Relaxed structures: P42/mnm RuO2(110) on Pnma NiSi(011)

5 cells of RuO2(110) on 3 of NiSi(011), with [1-10] along [01-1]; the film is strained by +2.6% and −1.4% in the plane and +0.5% along its normal. The learned potential PET-MAD placed the film on the substrate, for up to three pairs of terminations. DFT then relaxed up to 6 Å on each side of the interface, with the rest of the substrate held and the rest of the film rigid, and the same atoms of each slab alone.

The interface (60 Ni, 80 O, 40 Ru and 60 Si atoms), relaxed in r2SCAN+rVV10:
240
Lattice="0 6.486 0 -15.3269 0 0 0 0 40.32" pbc="T T F"
Si -14.452 1.439 7.21
Si -9.343 1.439 7.21
Si -4.234 1.439 7.21
Si -13.646 4.678 7.202
Si -8.537 4.678 7.202
Si -3.428 4.678 7.202
Ni -12.773 0.145 7.934
Ni -7.664 0.145 7.934
Ni -2.555 0.145 7.934
Ni -10.219 3.39 7.933
Ni -5.11 3.39 7.933
Ni -0.001 3.39 7.933
Ni -12.841 2.756 8.18
Ni -7.732 2.756 8.18
Ni -2.623 2.756 8.18
Ni -15.257 5.998 8.173
Ni -10.148 5.998 8.173
Ni -5.039 5.998 8.173
Si -11.15 1.446 8.855
Si -6.041 1.446 8.855
Si -0.932 1.446 8.855
Si -11.84 4.692 8.853
Si -6.731 4.692 8.853
Si -1.622 4.692 8.853
Si -14.39 2.918 9.918
Si -9.281 2.918 9.918
Si -4.172 2.918 9.918
Si -13.709 6.159 9.917
Si -8.6 6.159 9.917
Si -3.491 6.159 9.917
Ni -12.72 1.607 10.651
Ni -7.611 1.607 10.651
Ni -2.502 1.607 10.651
Ni -10.27 4.851 10.651
Ni -5.161 4.851 10.651
Ni -0.052 4.851 10.651
Ni -15.3 1.036 10.978
Ni -10.191 1.036 10.978
Ni -5.082 1.036 10.978
Ni -12.798 4.28 10.981
Ni -7.689 4.28 10.981
Ni -2.58 4.28 10.981
Si -11.139 2.966 11.762
Si -6.03 2.966 11.762
Si -0.921 2.966 11.762
Si -11.85 6.21 11.761
Si -6.741 6.21 11.761
Si -1.632 6.21 11.761
Si -13.687 1.331 12.704
Si -8.578 1.331 12.704
Si -3.469 1.331 12.704
Si -14.413 4.574 12.704
Si -9.304 4.574 12.704
Si -4.195 4.574 12.704
Ni -10.259 0.033 13.48
Ni -5.15 0.033 13.48
Ni -0.041 0.033 13.48
Ni -12.731 3.276 13.48
Ni -7.622 3.276 13.48
Ni -2.513 3.276 13.48
Ni -15.286 2.69 13.83
Ni -10.177 2.69 13.83
Ni -5.068 2.69 13.83
Ni -12.813 5.933 13.83
Ni -7.704 5.933 13.83
Ni -2.595 5.933 13.83
Si -11.858 1.392 14.606
Si -6.749 1.392 14.606
Si -1.64 1.392 14.606
Si -11.132 4.635 14.606
Si -6.023 4.635 14.606
Si -0.914 4.635 14.606
Si -13.659 3.026 15.574
Si -8.599 3.007 15.585
Si -3.469 3.023 15.555
Si -4.213 6.231 15.564
Si -14.37 6.269 15.556
Si -9.322 6.251 15.587
Ni -5.174 1.709 16.275
Ni -0.005 1.729 16.327
Ni -12.717 4.957 16.343
Ni -2.508 4.958 16.325
Ni -10.261 1.725 16.384
Ni -7.652 4.917 16.373
Ni -2.598 1.136 16.603
Ni -7.722 1.09 16.674
Ni -12.807 1.152 16.708
Ni -5.105 4.314 16.655
Ni -15.262 4.362 16.679
Ni -10.174 4.386 16.744
Si -0.885 6.337 17.307
Si -6.046 6.272 17.423
Si -6.803 3.004 17.535
Si -1.594 3.046 17.45
Si -11.84 3.084 17.536
Si -11.163 6.342 17.489
Si -4.231 1.323 18.273
Si -3.472 4.514 18.373
Si -14.392 1.446 18.494
Si -9.232 1.444 18.507
Si -13.672 4.625 18.478
Si -8.546 4.679 18.552
Ni -2.481 6.481 18.897
Ni -7.497 0.163 19.133
Ni -5.173 3.248 19.122
Ni -12.701 0.2 19.232
Ni -0.037 5.854 19.243
Ni -4.929 5.901 19.292
Ni -2.685 2.638 19.427
Ni -10.24 3.321 19.362
Ni -0.116 3.289 19.395
Ni -10.216 5.897 19.396
Ni -12.811 2.812 19.558
Ni -7.657 2.934 19.641
Si -0.997 1.331 20.065
Si -1.78 4.625 20.223
Si -11.043 1.6 20.527
Si -11.977 4.666 20.519
Si -6.369 4.633 20.571
Si -4.535 1.797 20.718
O -7.037 6.161 21.037
O -4.061 0.225 21.113
O -10.102 0.251 21.136
O -12.9 6.052 21.104
O -0.664 0.222 21.262
O -2.195 4.653 21.894
O -5.47 4.504 22.113
O -11.531 1.89 22.198
O -5.47 1.94 22.189
O -11.439 4.44 22.184
Ru -13.139 3.18 22.334
Ru -9.852 3.159 22.345
Ru -3.75 3.278 22.276
O -8.441 1.807 22.448
Ru -7.118 3.211 22.364
Ru -0.608 3.165 22.355
Ru -2.333 0.147 22.532
O -14.498 1.824 22.546
O -2.215 2.05 22.489
O -14.548 4.537 22.48
O -8.54 4.561 22.52
Ru -8.498 6.433 22.549
Ru -14.507 6.412 22.593
Ru -11.506 6.406 22.617
Ru -5.471 6.443 22.581
O -3.878 6.476 23.706
O -0.793 6.463 23.722
O -9.992 0.012 23.792
O -13.007 6.35 23.8
O -6.964 6.393 23.759
O -9.984 3.175 24.349
O -3.855 3.272 24.307
O -13.019 3.221 24.357
O -6.904 3.2 24.373
O -0.762 3.241 24.362
O -14.574 1.242 25.634
O -5.392 1.244 25.616
O -2.322 1.254 25.615
Ru -14.567 3.217 25.6
Ru -11.508 3.202 25.585
Ru -8.445 3.205 25.606
Ru -5.376 3.215 25.571
Ru -2.316 3.214 25.575
O -5.386 5.179 25.626
O -2.317 5.178 25.62
Ru -3.854 6.453 25.643
Ru -0.788 6.454 25.649
O -11.516 1.24 25.65
O -8.446 1.247 25.654
O -14.583 5.176 25.653
O -11.501 5.167 25.656
O -8.454 5.165 25.656
Ru -13.045 6.446 25.684
Ru -9.976 6.45 25.68
Ru -6.928 6.451 25.662
O -13.041 3.21 26.869
O -9.976 3.21 26.869
O -6.91 3.21 26.869
O -3.845 3.21 26.869
O -0.78 3.21 26.869
O -13.041 6.452 27.559
O -9.976 6.452 27.559
O -6.91 6.452 27.559
O -3.845 6.452 27.559
O -0.78 6.452 27.559
O -14.571 1.946 28.803
O -11.506 1.946 28.803
O -8.44 1.946 28.803
O -5.375 1.946 28.803
O -2.309 1.946 28.803
Ru -13.039 3.212 28.821
Ru -9.973 3.212 28.821
Ru -6.908 3.212 28.821
Ru -3.843 3.212 28.821
Ru -0.777 3.212 28.821
O -14.572 4.474 28.805
O -11.506 4.474 28.805
O -8.441 4.474 28.805
O -5.375 4.474 28.805
O -2.31 4.474 28.805
Ru -14.574 6.453 28.788
Ru -11.509 6.453 28.788
Ru -8.443 6.453 28.788
Ru -5.378 6.453 28.788
Ru -2.312 6.453 28.788
O -13.042 6.452 30.018
O -9.977 6.452 30.018
O -6.912 6.452 30.018
O -3.846 6.452 30.018
O -0.781 6.452 30.018
O -13.039 3.21 30.765
O -9.974 3.21 30.765
O -6.909 3.21 30.765
O -3.843 3.21 30.765
O -0.778 3.21 30.765
Ru -13.041 6.455 31.88
Ru -9.976 6.455 31.88
Ru -6.91 6.455 31.88
Ru -3.845 6.455 31.88
Ru -0.78 6.455 31.88
O -14.573 1.21 32.038
O -11.508 1.21 32.038
O -8.443 1.21 32.038
O -5.377 1.21 32.038
O -2.312 1.21 32.038
O -14.575 5.213 32.036
O -11.509 5.213 32.036
O -8.444 5.213 32.036
O -5.379 5.213 32.036
O -2.313 5.213 32.036
Ru -14.577 3.211 32.064
Ru -11.511 3.211 32.064
Ru -8.446 3.211 32.064
Ru -5.381 3.211 32.064
Ru -2.315 3.211 32.064
O -13.046 3.214 33.161
O -9.981 3.214 33.161
O -6.916 3.214 33.161
O -3.85 3.214 33.161
O -0.785 3.214 33.161

The strained slab of P42/mnm RuO2(110) alone (80 O and 40 Ru atoms), relaxed in r2SCAN+rVV10:
120
Lattice="0 6.486 0 -15.3269 0 0 0 0 25.6" pbc="T T F"
O -13.043 6.428 6.853
O -9.977 6.428 6.853
O -6.912 6.428 6.853
O -3.846 6.428 6.854
O -0.781 6.428 6.854
Ru -14.575 6.428 7.948
Ru -11.51 6.428 7.948
Ru -8.444 6.428 7.948
Ru -5.38 6.428 7.948
Ru -2.314 6.428 7.948
O -14.575 1.941 8.009
O -11.51 1.941 8.009
O -8.445 1.941 8.009
O -5.379 1.941 8.009
O -2.314 1.941 8.009
O -14.575 4.429 8.01
O -11.51 4.429 8.01
O -8.445 4.429 8.01
O -5.379 4.429 8.01
O -2.314 4.429 8.01
Ru -13.043 3.185 8.158
Ru -9.977 3.185 8.158
Ru -6.912 3.185 8.158
Ru -3.846 3.185 8.158
Ru -0.781 3.185 8.158
O -13.043 6.428 9.27
O -9.977 6.428 9.27
O -6.912 6.428 9.27
O -3.846 6.428 9.27
O -0.781 6.428 9.27
O -13.042 3.184 10.008
O -9.977 3.184 10.008
O -6.912 3.184 10.008
O -3.846 3.184 10.008
O -0.781 3.184 10.008
O -14.575 1.21 11.209
O -11.51 1.21 11.209
O -8.444 1.21 11.209
O -5.379 1.21 11.209
O -2.314 1.21 11.209
Ru -14.575 3.184 11.235
Ru -11.51 3.184 11.235
Ru -8.444 3.184 11.235
Ru -5.379 3.184 11.235
Ru -2.314 3.184 11.235
O -14.575 5.158 11.209
O -11.51 5.158 11.209
O -8.444 5.158 11.209
O -5.379 5.158 11.209
O -2.314 5.158 11.209
Ru -13.043 6.427 11.188
Ru -9.977 6.427 11.188
Ru -6.912 6.427 11.188
Ru -3.846 6.427 11.188
Ru -0.781 6.427 11.188
O -13.042 3.184 12.456
O -9.977 3.184 12.456
O -6.912 3.184 12.456
O -3.846 3.184 12.456
O -0.781 3.184 12.456
O -13.042 6.426 13.147
O -9.977 6.426 13.147
O -6.912 6.426 13.147
O -3.846 6.426 13.147
O -0.781 6.426 13.147
O -14.572 1.921 14.391
O -11.507 1.921 14.391
O -8.441 1.921 14.391
O -5.376 1.921 14.391
O -2.311 1.921 14.391
Ru -13.04 3.186 14.409
Ru -9.975 3.186 14.409
Ru -6.909 3.186 14.409
Ru -3.844 3.186 14.409
Ru -0.779 3.186 14.409
O -14.573 4.448 14.393
O -11.508 4.448 14.393
O -8.442 4.448 14.393
O -5.377 4.448 14.393
O -2.311 4.448 14.393
Ru -14.575 6.427 14.375
Ru -11.51 6.427 14.375
Ru -8.444 6.427 14.375
Ru -5.379 6.427 14.375
Ru -2.314 6.427 14.375
O -13.043 6.426 15.605
O -9.978 6.426 15.605
O -6.913 6.426 15.605
O -3.847 6.426 15.605
O -0.782 6.426 15.605
O -13.041 3.184 16.352
O -9.975 3.184 16.352
O -6.91 3.184 16.352
O -3.844 3.184 16.352
O -0.779 3.184 16.352
Ru -13.042 6.429 17.467
Ru -9.977 6.429 17.467
Ru -6.912 6.429 17.467
Ru -3.846 6.429 17.467
Ru -0.781 6.429 17.467
O -14.575 1.185 17.626
O -11.509 1.185 17.626
O -8.444 1.185 17.626
O -5.379 1.185 17.626
O -2.313 1.185 17.626
O -14.576 5.187 17.623
O -11.511 5.187 17.623
O -8.445 5.187 17.623
O -5.38 5.187 17.623
O -2.315 5.187 17.623
Ru -14.578 3.185 17.651
Ru -11.513 3.185 17.651
Ru -8.447 3.185 17.651
Ru -5.382 3.185 17.651
Ru -2.316 3.185 17.651
O -13.048 3.188 18.748
O -9.982 3.188 18.748
O -6.917 3.188 18.748
O -3.851 3.188 18.748
O -0.786 3.188 18.748
